Relaxed crystal structures

Ca9Y2O12 (P-3m1), relaxed in HSE06:
{"group": "P-3m1", "cell": {"a": 6.814, "c": 8.27}, "sites": [["Ca", "3e", 0.5, 0, 0], ["Ca", "6i", 0.8384, 0.1616, 0.3215], ["Y", "2d", "1/3", "2/3", 0.3415], ["O", "6i", 0.1822, 0.8178, 0.1855], ["O", "2d", "2/3", "1/3", 0.165], ["O", "1b", 0, 0, 0.5], ["O", "3f", 0.5, 0, 0.5]]}

Ca9Sc2O12 (P-3m1), relaxed in HSE06:
{"group": "P-3m1", "cell": {"a": 6.707, "c": 8.177}, "sites": [["Ca", "3e", 0.5, 0, 0], ["Ca", "6i", 0.8357, 0.1643, 0.3287], ["Sc", "2d", "1/3", "2/3", 0.3313], ["O", "6i", 0.188, 0.812, 0.1924], ["O", "2d", "2/3", "1/3", 0.1636], ["O", "1b", 0, 0, 0.5], ["O", "3f", 0.5, 0, 0.5]]}

Ca9Sc2O12 (C2/m), relaxed in HSE06:
{"group": "C2/m", "cell": {"a": 11.605, "b": 6.643, "c": 8.065, "beta": 91.12}, "sites": [["Ca", "2b", 0, 0.5, 0], ["Sc", "4e", 0.25, 0.25, 0], ["Ca", "4i", 0.8348, 0, 0.3254], ["Ca", "8j", 0.5791, 0.2574, 0.3204], ["Ca", "4i", 0.3314, 0, 0.3391], ["O", "4i", 0.1807, 0, 0.1501], ["O", "8j", 0.8982, 0.2624, 0.1608], ["O", "4i", 0.6733, 0, 0.1498], ["O", "2c", 0, 0, 0.5], ["O", "2d", 0, 0.5, 0.5], ["O", "4f", 0.25, 0.25, 0.5]]}

Ca9Y2O12 (C2/m), relaxed in HSE06:
{"group": "C2/m", "cell": {"a": 11.717, "b": 6.784, "c": 8.243, "beta": 90.75}, "sites": [["Ca", "2b", 0, 0.5, 0], ["Y", "4e", 0.25, 0.25, 0], ["Ca", "4i", 0.8359, 0, 0.3314], ["Ca", "8j", 0.5782, 0.2564, 0.3256], ["Ca", "4i", 0.3327, 0, 0.3433], ["O", "4i", 0.1791, 0, 0.1624], ["O", "8j", 0.9047, 0.2647, 0.1713], ["O", "4i", 0.6702, 0, 0.1561], ["O", "2c", 0, 0, 0.5], ["O", "2d", 0, 0.5, 0.5], ["O", "4f", 0.25, 0.25, 0.5]]}

Ca5Pb2O8 (Immm), relaxed in HSE06:
{"group": "Immm", "cell": {"a": 6.812, "b": 6.947, "c": 9.723}, "sites": [["Pb", "2c", 0.5, 0.5, 0], ["Pb", "2b", 0, 0.5, 0.5], ["Ca", "2d", 0.5, 0, 0.5], ["Ca", "8k", 0.25, 0.25, 0.25], ["O", "4i", 0, 0, 0.2735], ["O", "8n", 0.2684, 0.2832, 0], ["O", "4j", 0.5, 0, 0.2589]]}

Ca9La2O12 (P-3m1), relaxed in HSE06:
{"group": "P-3m1", "cell": {"a": 6.956, "c": 8.402}, "sites": [["Ca", "3e", 0.5, 0, 0], ["Ca", "6i", 0.8404, 0.1596, 0.316], ["La", "2d", "1/3", "2/3", 0.3434], ["O", "6i", 0.1766, 0.8234, 0.1777], ["O", "2d", "2/3", "1/3", 0.1654], ["O", "1b", 0, 0, 0.5], ["O", "3f", 0.5, 0, 0.5]]}

Ca9Y2O12 (C2/m), relaxed in HSE06:
{"group": "C2/m", "cell": {"a": 16.606, "b": 6.814, "c": 11.739, "beta": 90.1}, "sites": [["Y", "4i", 0.0846, 0.5, 0.0838], ["Y", "4i", 0.2532, 0.5, 0.2539], ["Ca", "4i", 0.2477, 0, 0.2441], ["Ca", "4i", 0.4171, 0, 0.414], ["Ca", "4i", 0.4176, 0.5, 0.4204], ["Ca", "4e", 0.25, 0.25, 0], ["Ca", "8j", 0.9229, 0.2332, 0.1568], ["Ca", "8j", 0.0822, 0.2423, 0.3292], ["Ca", "4f", 0.25, 0.25, 0.5], ["O", "4g", 0, 0.2964, 0], ["O", "8j", 0.1733, 0.2773, 0.1737], ["O", "8j", 0.3313, 0.2518, 0.3332], ["O", "4h", 0, 0.2551, 0.5], ["O", "4i", 0.8269, 0, 0.0993], ["O", "4i", 0.994, 0, 0.2633], ["O", "4i", 0.1673, 0, 0.4132], ["O", "4i", 0.8341, 0.5, 0.0763], ["O", "4i", 0.0038, 0.5, 0.2445], ["O", "4i", 0.1694, 0.5, 0.4164]]}

Ca9Y2O12 (C2/m), relaxed in r2SCANh:
{"group": "C2/m", "cell": {"a": 16.584, "b": 6.8, "c": 11.72, "beta": 90.08}, "sites": [["Y", "4i", 0.0846, 0.5, 0.0839], ["Y", "4i", 0.2533, 0.5, 0.2541], ["Ca", "4i", 0.2477, 0, 0.244], ["Ca", "4i", 0.4171, 0, 0.4139], ["Ca", "4i", 0.4175, 0.5, 0.4206], ["Ca", "4e", 0.25, 0.25, 0], ["Ca", "8j", 0.9227, 0.2334, 0.1569], ["Ca", "8j", 0.0821, 0.2423, 0.3293], ["Ca", "4f", 0.25, 0.25, 0.5], ["O", "4g", 0, 0.2956, 0], ["O", "8j", 0.1732, 0.2767, 0.1737], ["O", "8j", 0.3315, 0.2516, 0.3332], ["O", "4h", 0, 0.2547, 0.5], ["O", "4i", 0.8268, 0, 0.0988], ["O", "4i", 0.9941, 0, 0.2634], ["O", "4i", 0.1675, 0, 0.4134], ["O", "4i", 0.8342, 0.5, 0.0769], ["O", "4i", 0.0035, 0.5, 0.2449], ["O", "4i", 0.1691, 0.5, 0.4165]]}

Ca9Lu2O12 (C2/m), relaxed in HSE06:
{"group": "C2/m", "cell": {"a": 16.509, "b": 6.799, "c": 11.672, "beta": 90.24}, "sites": [["Lu", "4i", 0.0841, 0.5, 0.0833], ["Lu", "4i", 0.2523, 0.5, 0.2526], ["Ca", "4i", 0.2472, 0, 0.2433], ["Ca", "4i", 0.4169, 0, 0.4136], ["Ca", "4i", 0.4171, 0.5, 0.4198], ["Ca", "4e", 0.25, 0.25, 0], ["Ca", "8j", 0.9226, 0.2332, 0.1561], ["Ca", "8j", 0.0824, 0.243, 0.3282], ["Ca", "4f", 0.25, 0.25, 0.5], ["O", "4g", 0, 0.2981, 0], ["O", "8j", 0.1726, 0.2803, 0.1728], ["O", "8j", 0.3301, 0.2538, 0.3317], ["O", "4h", 0, 0.2564, 0.5], ["O", "4i", 0.8259, 0, 0.1004], ["O", "4i", 0.9942, 0, 0.2629], ["O", "4i", 0.1674, 0, 0.4127], ["O", "4i", 0.8351, 0.5, 0.0748], ["O", "4i", 0.0042, 0.5, 0.2427], ["O", "4i", 0.1699, 0.5, 0.415]]}

Ca9Y2O12 (Cmcm), relaxed in HSE06:
{"group": "Cmcm", "cell": {"a": 3.348, "b": 11.199, "c": 34.137}, "sites": [["Ca", "8f", 0, 0.6362, 0.0211], ["Ca", "8f", 0, 0.9095, 0.0641], ["Ca", "8f", 0, 0.1823, 0.106], ["Ca", "8f", 0, 0.4536, 0.1501], ["Y", "8f", 0, 0.7199, 0.1949], ["Ca", "4c", 0, 0.9747, 0.25], ["O", "4a", 0, 0, 0], ["O", "8f", 0, 0.2731, 0.0426], ["O", "8f", 0, 0.5448, 0.085], ["O", "8f", 0, 0.8159, 0.1288], ["O", "8f", 0, 0.099, 0.1691], ["O", "8f", 0, 0.3499, 0.2071], ["O", "4c", 0, 0.6176, 0.25]]}

Ca9Y2O12 (C2/m), relaxed in HSE06:
{"group": "C2/m", "cell": {"a": 11.809, "b": 6.807, "c": 16.582, "beta": 90.21}, "sites": [["Y", "4i", 0.0823, 0.5, 0.0843], ["Y", "4i", 0.2497, 0.5, 0.2526], ["Ca", "4i", 0.2447, 0, 0.2401], ["Ca", "4i", 0.4159, 0, 0.4149], ["Ca", "4i", 0.4177, 0.5, 0.4173], ["Ca", "8j", 0.8403, 0.2386, 0.0761], ["Ca", "8j", -0.0006, 0.244, 0.2466], ["Ca", "8j", 0.1657, 0.2474, 0.4171], ["O", "4g", 0, 0.2936, 0], ["O", "8j", 0.1695, 0.2764, 0.1758], ["O", "8j", 0.3312, 0.2536, 0.3334], ["O", "4h", 0, 0.2499, 0.5], ["O", "4i", 0.7337, 0, 0.0092], ["O", "4i", 0.901, 0, 0.1767], ["O", "4i", 0.9184, 0.5, 0.166], ["O", "4i", 0.0825, 0, 0.3329], ["O", "4i", 0.085, 0.5, 0.3346], ["O", "4i", 0.25, 0, 0.4997]]}

Ca9Sc2O12 (Cmcm), relaxed in HSE06:
{"group": "Cmcm", "cell": {"a": 3.279, "b": 11.052, "c": 33.53}, "sites": [["Ca", "8f", 0, 0.6364, 0.0219], ["Ca", "8f", 0, 0.9096, 0.0657], ["Ca", "8f", 0, 0.1835, 0.1094], ["Ca", "8f", 0, 0.4553, 0.1534], ["Sc", "8f", 0, 0.7233, 0.1973], ["Ca", "4c", 0, 0.9825, 0.25], ["O", "4a", 0, 0, 0], ["O", "8f", 0, 0.2734, 0.0437], ["O", "8f", 0, 0.5453, 0.0874], ["O", "8f", 0, 0.8159, 0.1325], ["O", "8f", 0, 0.1033, 0.1745], ["O", "8f", 0, 0.3421, 0.2083], ["O", "4c", 0, 0.6302, 0.25]]}

Ca9Sc2O12 (C2/m), relaxed in HSE06:
{"group": "C2/m", "cell": {"a": 16.26, "b": 6.761, "c": 11.497, "beta": 90.52}, "sites": [["Sc", "4i", 0.0815, 0.5, 0.0806], ["Sc", "4i", 0.2491, 0.5, 0.247], ["Ca", "4i", 0.2466, 0, 0.2421], ["Ca", "4i", 0.4163, 0, 0.4131], ["Ca", "4i", 0.4156, 0.5, 0.418], ["Ca", "4e", 0.25, 0.25, 0], ["Ca", "8j", 0.9216, 0.2343, 0.1556], ["Ca", "8j", 0.083, 0.2454, 0.3257], ["Ca", "4f", 0.25, 0.25, 0.5], ["O", "4g", 0, 0.307, 0], ["O", "8j", 0.1718, 0.2896, 0.1707], ["O", "8j", 0.3278, 0.2573, 0.3277], ["O", "4h", 0, 0.259, 0.5], ["O", "4i", 0.8227, 0, 0.1041], ["O", "4i", 0.9948, 0, 0.2607], ["O", "4i", 0.1676, 0, 0.4115], ["O", "4i", 0.8378, 0.5, 0.0711], ["O", "4i", 0.0052, 0.5, 0.2373], ["O", "4i", 0.1712, 0.5, 0.4108]]}
